Relaxed structures: amorphous Fe40Co39B21

A learned potential made each cell by melting and quenching, and DFT then relaxed it at 0 K.

A cell of the glass, with its volume free (21 B, 39 Co and 40 Fe atoms), relaxed in r2SCAN:
100
Lattice="10.0547 0 0 0 10.0547 0 0 0 10.0547" pbc="T T T"
Co 4.523 0.612 0.302
Co 0.289 3.596 0.342
Fe 1.786 7.574 0.469
Co 8.268 4.849 0.648
Co 6.02 5.415 0.754
Co 0.416 1.083 0.928
Fe 8.247 2.539 0.975
Fe 5.52 2.842 0.953
Fe 2.82 2.497 1.064
Co 10.025 6.254 1.088
Fe 3.83 6.514 1.109
Co 5.714 7.924 1.07
Co 9.596 8.643 1.147
B 1.496 9.563 1.105
Co 6.521 0.495 1.325
B 7.586 8.845 1.373
Co 3.37 9.141 1.613
Fe 1.825 4.941 1.835
Co 7.829 6.852 2.201
Fe 8.633 0.626 2.266
Co 4.127 4.238 2.541
Co 6.997 4.178 2.488
B 6.878 2.028 2.609
Co 0.451 2.669 2.642
Co 9.425 4.653 2.694
B 4.413 7.788 2.733
Fe 2.149 0.96 2.945
Fe 4.69 1.124 2.879
B 2.328 3.167 3.038
Fe 5.62 6.106 3.014
Co 1.054 8.826 3.116
Co 2.75 6.75 3.211
Fe 6.138 8.804 3.203
Fe 8.608 8.7 3.49
B 7.854 5.566 3.706
Co 0.01 6.721 3.733
Co 3.39 9.06 3.919
Fe 8.419 2.771 4.017
Co 5.892 2.969 4.101
Co 7.045 0.685 4.231
Fe 1.501 4.757 4.285
Fe 9.789 0.758 4.358
Co 3.631 2.899 4.505
B 3.484 0.905 4.709
Fe 4.962 7.366 4.866
Co 1.4 2.425 4.997
Co 6.388 5.088 5.015
Co 9.009 4.792 5.128
Fe 7.691 7.149 5.068
B 9.935 8.678 5.208
Co 3.628 5.437 5.254
B 6.556 8.958 5.283
Fe 2.026 7.425 5.402
B 8.298 9.513 5.417
Fe 1.709 9.994 5.39
B 8.284 1.373 5.791
Fe 5.454 1.515 5.897
Fe 4.47 9.426 5.889
B 2.834 3.688 6.206
Co 9.783 6.689 6.292
Co 7.375 3.215 6.397
Fe 5.007 3.755 6.423
Fe 9.782 2.717 6.538
Fe 3.229 1.606 6.647
B 5.282 5.938 6.629
Fe 1.218 4.924 6.735
B 0.663 8.506 6.759
Fe 9.676 0.199 6.91
Fe 7.071 0.071 7.001
B 9.148 4.617 7.07
Co 7.4 5.751 7.144
Co 3.797 7.371 7.114
Co 6.206 7.883 7.051
B 1.351 1.263 7.205
Fe 2.471 9.35 7.47
B 8.269 1.618 7.633
Co 3.52 5.087 7.698
Fe 8.684 8.214 7.771
Co 4.704 0.18 8.028
Fe 1.458 7.132 8.04
Co 2.018 3.064 8.159
B 0.221 3.935 8.329
Co 5.878 4.117 8.599
Fe 4.237 2.475 8.688
Fe 8.224 3.473 8.671
Fe 9.421 5.764 8.733
Fe 0.04 1.789 8.824
Fe 6.544 1.684 8.947
Fe 5.362 6.572 8.874
B 7.279 5.448 9.102
B 3.218 6.541 9.111
Co 0.645 9.36 9.098
Fe 6.326 9.1 9.216
Fe 2.415 0.851 9.337
Co 3.776 8.465 9.397
Co 8.411 0.193 9.487
Co 1.679 5.22 9.47
B 9.921 7.563 9.501
Fe 7.839 7.287 9.893
Fe 3.847 4.482 9.984

A cell of the glass, with its volume free (21 B, 39 Co and 40 Fe atoms), relaxed in r2SCAN:
100
Lattice="10.0493 0 0 0 10.0493 0 0 0 10.0493" pbc="T T T"
Co 2.435 4.901 0.036
Co 4.709 0.866 0.122
Fe 0.932 1.557 0.145
Co 3.128 2.634 0.258
Co 7.897 4.539 0.303
Co 9.994 5.587 0.31
Fe 4.13 8.564 0.289
Fe 6.126 2.728 0.536
Fe 6.276 6.725 0.574
B 7.903 8.309 0.922
Fe 9.006 0.109 0.989
Co 4.712 4.531 1.029
Fe 0.776 3.579 1.24
Fe 9.948 7.84 1.162
Fe 2.738 0.324 1.435
B 2.356 8.188 1.536
Co 8.507 2.602 1.585
Co 6.673 0.741 1.893
Fe 3.977 6.587 1.876
B 4.769 9.989 1.888
Co 8.156 6.672 2.041
B 2.171 2.211 2.117
Fe 1.4 6.226 2.081
Fe 4.396 2.211 2.33
Fe 6.147 8.434 2.312
Fe 2.741 4.215 2.407
Fe 6.704 4.788 2.381
Fe 0.427 1.19 2.546
Fe 9.461 4.728 2.718
B 8.377 1.057 2.901
Co 1.098 9.028 2.873
Co 8.655 9.058 2.963
Co 3.649 8.742 3.138
Fe 4.744 4.57 3.636
Co 6.385 2.637 3.79
Co 9.857 7.066 3.804
Fe 5.114 0.496 3.895
Fe 2.571 0.914 3.893
B 8.108 5.847 3.899
Co 1.291 3.04 4.048
B 7.854 4.04 3.988
B 1.079 5.204 4.023
Fe 5.257 6.972 4.013
Co 9.032 2.452 4.087
Fe 2.641 6.55 4.121
B 2.832 4.533 4.373
Fe 7.489 7.897 4.548
Co 7.553 0.442 4.679
Co 0.442 0.757 4.992
Co 3.848 2.734 4.959
Co 6.644 5.224 5.14
Co 1.781 8.695 5.091
Fe 9.378 4.738 5.192
B 3.78 8.019 5.203
Co 5.621 8.974 5.551
Fe 4.133 5.57 5.828
Co 7.579 2.916 5.874
Fe 0.675 6.708 5.929
Fe 3.56 0.011 6.026
B 8.855 1.273 6.049
Fe 1.757 4.513 6.014
B 6.099 6.962 6.04
Fe 5.691 1.407 6.103
Co 9.349 9.063 6.24
Fe 8.285 6.553 6.286
B 2.645 7.191 6.259
Co 2.143 1.922 6.366
Co 5.412 3.715 6.428
Fe 0.049 2.97 6.498
B 1.472 10.008 6.586
B 3.386 3.768 6.916
Co 7.471 0.494 7.344
Fe 4.383 7.591 7.272
Co 7.076 8.231 7.406
Fe 8.204 4.591 7.546
B 8.494 2.316 7.586
B 9.518 7.513 7.585
Co 1.406 8.269 7.658
Co 2.633 5.82 7.78
Co 6.146 5.86 7.779
Fe 0.096 0.884 7.87
Fe 4.205 2.03 7.964
Fe 0.331 5.489 7.991
Fe 5.06 9.712 7.998
Co 6.653 3.111 8.301
Co 1.881 3.251 8.359
Co 2.598 0.412 8.459
Co 4.347 4.203 8.655
B 6.104 1.235 8.819
B 5.683 7.799 8.885
Co 9.035 9.072 8.923
Fe 9.607 3.334 9.099
Co 8.191 6.788 9.151
B 0.208 7.379 9.167
Co 4.325 6.351 9.422
Fe 8.086 1.508 9.499
B 6.094 4.77 9.541
Fe 6.702 9.383 9.768
Co 2.095 7.127 9.86
Fe 1.253 9.285 9.978

A cell of the glass, with its volume free (21 B, 39 Co and 40 Fe atoms), relaxed in r2SCAN:
100
Lattice="10.0424 0 0 0 10.0424 0 0 0 10.0424" pbc="T T T"
Fe 5.212 7.511 0.027
Co 7.059 6.024 0.201
Co 4.15 5.305 0.326
Co 9.116 4.465 0.506
B 4.085 9.342 0.523
Co 1.16 5.686 0.607
Co 6.152 9.696 0.635
B 2.439 4.111 0.704
Fe 2.843 7.59 0.81
B 8.937 7.947 1.007
Co 0.818 0.777 1.346
Co 4.49 1.13 1.393
Co 8.618 9.888 1.447
Co 6.893 1.816 1.637
Co 2.479 2.441 1.778
Co 7.037 7.797 1.763
Fe 9.275 2.427 1.885
Co 4.688 3.459 1.937
Fe 7.245 4.287 1.943
Co 9.086 6.219 2.029
Co 0.702 8.12 1.969
Co 5.196 6.026 2.31
Fe 2.599 9.665 2.315
Co 2.911 5.042 2.427
Co 4.863 8.717 2.386
B 6.849 9.778 2.541
Fe 0.678 4.242 2.622
B 1.181 6.308 2.741
Fe 3.104 7.193 3.113
B 8.185 0.852 3.244
B 7.62 2.592 3.412
Fe 8.626 8.401 3.414
Co 0.096 0.083 3.461
Fe 3.891 1.328 3.653
Fe 1.475 1.926 3.749
Fe 6.968 6.406 3.819
Co 6.207 1.14 3.866
Fe 5.891 3.79 3.913
Fe 8.504 4.383 3.934
B 4.934 7.449 4.037
B 2.138 0.055 4.331
Fe 3.057 3.56 4.263
Fe 9.648 6.409 4.327
Co 1.368 8.177 4.336
Co 6.424 8.792 4.267
Co 9.365 2.255 4.587
B 0.664 3.796 4.567
Co 3.867 9.147 4.723
Fe 4.524 5.545 4.889
Fe 1.89 5.592 4.852
B 3.301 7.271 5.145
B 9.751 8.549 5.365
Fe 8.226 0.128 5.465
Co 4.899 2.316 5.595
Fe 0.578 0.507 5.726
Fe 7.299 2.659 5.688
Co 8.041 7.631 5.844
Fe 2.906 1.188 5.911
B 5.454 4.115 6.048
Fe 7.096 5.316 5.973
Fe 5.772 0.267 6.07
Co 9.476 4.512 6.1
Fe 5.42 7.627 6.102
Fe 1.343 3.034 6.357
Co 0.4 6.872 6.545
Fe 2.05 8.703 6.512
Co 3.5 3.88 6.746
B 4.04 9.435 6.791
B 1.564 5.176 6.879
Co 3.17 6.488 6.939
B 7.228 8.997 7.095
Fe 9.297 2.145 7.22
B 8.693 6.153 7.183
Fe 9.488 9.092 7.489
Co 6.08 3.029 7.657
Co 1.424 0.759 7.884
Co 7.485 0.823 7.872
Fe 4.189 1.269 7.872
Fe 5.174 5.291 7.99
Fe 6.954 7.09 8.004
B 4.774 7.38 8.025
B 2.474 2.516 8.142
Fe 0.078 4.669 8.343
Co 7.73 4.716 8.275
Co 5.572 9.253 8.257
Co 1.466 6.986 8.6
Fe 2.489 4.739 8.697
Fe 3.184 8.764 8.652
B 3.511 6.621 8.969
Fe 9.199 6.7 9.312
Fe 9.634 0.893 9.383
Fe 8.087 2.744 9.445
Fe 7.921 8.822 9.354
Co 5.783 1.586 9.477
Co 3.773 2.923 9.65
Co 1.067 2.874 9.668
Fe 0.677 8.82 9.788
Fe 2.651 0.764 9.878
B 7.651 0.812 9.981
Co 6.054 3.882 10.021

A cell of the glass, with its volume free (21 B, 39 Co and 40 Fe atoms), relaxed in r2SCAN:
100
Lattice="10.0462 0 0 0 10.0462 0 0 0 10.0462" pbc="T T T"
Co 0.142 8.993 0.204
B 1.986 2.045 0.277
B 4.779 10.002 0.414
Co 2.361 0.035 0.723
Fe 8.391 0.396 0.659
Fe 7.457 4.205 0.721
Co 4.133 5.942 0.741
Fe 2.283 4.093 0.809
B 0.457 6.998 0.82
Co 4.952 3.643 1.111
B 0.714 2.803 1.258
Fe 6.475 6.816 1.336
Fe 3.944 8.237 1.427
Co 6.435 1.859 1.514
Fe 9.957 4.943 1.524
Fe 6.449 9.377 1.491
Co 8.818 7.546 1.672
Fe 8.8 2.547 1.813
B 8.125 5.701 2.138
B 9.45 9.37 2.066
Fe 2.172 6.167 2.195
Co 1.252 8.341 2.202
Co 4.309 0.446 2.283
Co 0.435 0.958 2.315
Fe 2.62 2.098 2.334
B 4.719 6.523 2.59
Fe 6.296 4.745 2.735
Fe 3.7 4.43 2.945
Co 8.053 0.337 3.147
B 6.047 0.638 3.259
Co 0.926 3.642 3.263
Co 5.752 8.433 3.4
Fe 8.628 4.262 3.58
Fe 10.041 6.299 3.563
Fe 4.793 2.305 3.721
Fe 2.264 9.878 3.668
B 9.288 1.954 3.818
Co 7.632 6.847 3.768
Co 3.471 7.658 3.769
Fe 7.19 2.464 3.956
Fe 9.666 8.694 3.984
B 2.628 2.971 4.233
B 1.529 7.838 4.23
Co 5.156 5.889 4.422
B 7.635 8.826 4.426
B 5.845 4.016 4.64
Co 2.19 5.347 4.574
Co 1.044 1.525 4.677
Fe 4.363 9.924 4.744
Fe 6.535 0.37 5.363
Co 3.984 3.836 5.426
B 2.793 8.58 5.498
Co 8.857 0.347 5.551
Fe 7.423 5.277 5.579
Fe 6.214 7.628 5.576
B 4.462 1.748 5.706
Co 8.919 2.719 5.74
Co 9.793 4.822 5.682
Co 3.754 6.675 5.953
Fe 0.919 6.791 5.985
Fe 8.664 7.776 5.982
Co 0.879 9.213 5.985
Fe 1.607 3.338 6.073
Fe 6.304 2.849 6.271
Fe 2.77 0.546 6.489
Fe 4.645 8.673 6.881
Co 5.436 4.968 7.007
Co 0.548 1.398 7.141
B 9.028 6.076 7.143
Co 2.774 5.058 7.195
Co 3.726 2.608 7.418
Co 2.383 7.845 7.443
Fe 5.285 0.935 7.463
B 9.964 3.303 7.523
Co 6.946 9.243 7.453
Fe 8.132 1.767 7.83
Fe 7.15 6.824 7.753
Fe 8.002 4.293 7.851
Fe 9.156 9.612 7.884
Co 0.566 5.177 7.978
Co 0.033 7.535 8.26
Fe 4.196 6.674 8.416
Co 1.377 9.573 8.443
B 2.348 1.277 8.644
Co 1.767 3.18 8.619
Fe 6.074 3.013 8.878
Fe 3.659 9.472 8.856
Co 4.063 4.245 9.041
B 2.504 5.514 9.224
Co 6.447 0.6 9.402
Co 6.113 5.516 9.404
Co 5.521 8.18 9.529
Fe 0.159 1.375 9.595
Co 9.602 3.623 9.602
Fe 8.739 6.02 9.641
Fe 7.847 8.347 9.625
Fe 4.046 1.849 9.921
B 7.863 2.286 9.928
B 0.977 5.664 9.942
Co 2.16 7.516 9.867
